Relaxed crystal structures

EuIr2Sb2 (P4/nmm), relaxed in r2SCAN:
{"group": "P4/nmm", "origin": 2, "cell": {"a": 4.494, "c": 10.696}, "sites": [["Eu", "2c", 0.25, 0.25, 0.2502], ["Ir", "2a", 0.75, 0.25, 0], ["Ir", "2c", 0.25, 0.25, 0.624], ["Sb", "2b", 0.75, 0.25, 0.5], ["Sb", "2c", 0.25, 0.25, 0.8652]]}

LaIrAgSn2 (P4/nmm), relaxed in r2SCAN:
{"group": "P4/nmm", "origin": 2, "cell": {"a": 4.59, "c": 11.053}, "sites": [["La", "2c", 0.25, 0.25, 0.2598], ["Ag", "2a", 0.75, 0.25, 0], ["Ir", "2c", 0.25, 0.25, 0.6219], ["Sn", "2b", 0.75, 0.25, 0.5], ["Sn", "2c", 0.25, 0.25, 0.8553]]}

LaMgIrSn2 (P4/nmm), relaxed in r2SCAN:
{"group": "P4/nmm", "origin": 2, "cell": {"a": 4.573, "c": 11.648}, "sites": [["La", "2c", 0.25, 0.25, 0.2773], ["Mg", "2a", 0.75, 0.25, 0], ["Ir", "2c", 0.25, 0.25, 0.6185], ["Sn", "2b", 0.75, 0.25, 0.5], ["Sn", "2c", 0.25, 0.25, 0.8421]]}

LaIrAgGe2 (P4/nmm), relaxed in r2SCAN:
{"group": "P4/nmm", "origin": 2, "cell": {"a": 4.407, "c": 10.311}, "sites": [["La", "2c", 0.25, 0.25, 0.2598], ["Ag", "2a", 0.75, 0.25, 0], ["Ir", "2c", 0.25, 0.25, 0.6135], ["Ge", "2b", 0.75, 0.25, 0.5], ["Ge", "2c", 0.25, 0.25, 0.8478]]}

LaIrInSn2 (P4/nmm), relaxed in r2SCAN:
{"group": "P4/nmm", "origin": 2, "cell": {"a": 4.694, "c": 11.401}, "sites": [["La", "2c", 0.25, 0.25, 0.2824], ["In", "2a", 0.75, 0.25, 0], ["Ir", "2c", 0.25, 0.25, 0.6128], ["Sn", "2b", 0.75, 0.25, 0.5], ["Sn", "2c", 0.25, 0.25, 0.8359]]}

LaIrGaSn2 (P4/nmm), relaxed in r2SCAN:
{"group": "P4/nmm", "origin": 2, "cell": {"a": 4.641, "c": 10.884}, "sites": [["La", "2c", 0.25, 0.25, 0.267], ["Ga", "2a", 0.75, 0.25, 0], ["Ir", "2c", 0.25, 0.25, 0.6215], ["Sn", "2b", 0.75, 0.25, 0.5], ["Sn", "2c", 0.25, 0.25, 0.8563]]}

AcIrGaSn2 (P4/nmm), relaxed in r2SCAN:
{"group": "P4/nmm", "origin": 2, "cell": {"a": 4.704, "c": 10.94}, "sites": [["Ac", "2c", 0.25, 0.25, 0.263], ["Ga", "2a", 0.75, 0.25, 0], ["Ir", "2c", 0.25, 0.25, 0.6211], ["Sn", "2b", 0.75, 0.25, 0.5], ["Sn", "2c", 0.25, 0.25, 0.8576]]}

LaIrGaSn2 (P4/nmm), relaxed in BEEF-vdW:
{"group": "P4/nmm", "origin": 2, "cell": {"a": 4.671, "c": 11.16}, "sites": [["La", "2c", 0.25, 0.25, 0.2707], ["Ga", "2a", 0.75, 0.25, 0], ["Ir", "2c", 0.25, 0.25, 0.6219], ["Sn", "2b", 0.75, 0.25, 0.5], ["Sn", "2c", 0.25, 0.25, 0.8536]]}

AcIrInSn2 (P4/nmm), relaxed in r2SCAN:
{"group": "P4/nmm", "origin": 2, "cell": {"a": 4.756, "c": 11.44}, "sites": [["Ac", "2c", 0.25, 0.25, 0.2773], ["In", "2a", 0.75, 0.25, 0], ["Ir", "2c", 0.25, 0.25, 0.6123], ["Sn", "2b", 0.75, 0.25, 0.5], ["Sn", "2c", 0.25, 0.25, 0.8372]]}

LaIrSn3 (P4/nmm), relaxed in r2SCAN:
{"group": "P4/nmm", "origin": 2, "cell": {"a": 4.817, "c": 11.025}, "sites": [["La", "2c", 0.25, 0.25, 0.2818], ["Sn", "2a", 0.75, 0.25, 0], ["Ir", "2c", 0.25, 0.25, 0.6083], ["Sn", "2b", 0.75, 0.25, 0.5], ["Sn", "2c", 0.25, 0.25, 0.8364]]}

AcIrGaSn2 (P4/nmm), relaxed in BEEF-vdW:
{"group": "P4/nmm", "origin": 2, "cell": {"a": 4.738, "c": 11.168}, "sites": [["Ac", "2c", 0.25, 0.25, 0.2654], ["Ga", "2a", 0.75, 0.25, 0], ["Ir", "2c", 0.25, 0.25, 0.6211], ["Sn", "2b", 0.75, 0.25, 0.5], ["Sn", "2c", 0.25, 0.25, 0.8556]]}

AcIrGaSn2 (I4mm), relaxed in r2SCAN:
{"group": "I4mm", "cell": {"a": 4.711, "c": 10.833}, "sites": [["Ac", "2a", 0, 0, 0], ["Ir", "2a", 0, 0, 0.6441], ["Ga", "2a", 0, 0, 0.4219], ["Sn", "4b", 0, 0.5, 0.256]]}

AcIrGaSn2 (Cmcm), relaxed in r2SCAN:
{"group": "Cmcm", "cell": {"a": 6.539, "b": 11.012, "c": 6.678}, "sites": [["Ac", "4c", 0, 0.2517, 0.25], ["Ir", "4c", 0, 0.6224, 0.25], ["Ga", "4c", 0, 0.8426, 0.25], ["Sn", "8e", 0.2556, 0, 0]]}

AcIrGaSn2 (P4/nmm), no spin, relaxed in r2SCAN:
{"group": "P4/nmm", "origin": 2, "cell": {"a": 4.807, "c": 10.788}, "sites": [["Ac", "2c", 0.25, 0.25, 0.2844], ["Sn", "2a", 0.75, 0.25, 0], ["Ir", "2c", 0.25, 0.25, 0.5836], ["Ga", "2b", 0.75, 0.25, 0.5], ["Sn", "2c", 0.25, 0.25, 0.8211]]}

AcIrGaSn2 (P4/nmm), no spin, relaxed in r2SCAN:
{"group": "P4/nmm", "origin": 2, "cell": {"a": 4.685, "c": 11.024}, "sites": [["Ac", "2c", 0.25, 0.25, 0.2628], ["Sn", "2a", 0.75, 0.25, 0], ["Ir", "2c", 0.25, 0.25, 0.6211], ["Sn", "2b", 0.75, 0.25, 0.5], ["Ga", "2c", 0.25, 0.25, 0.8377]]}
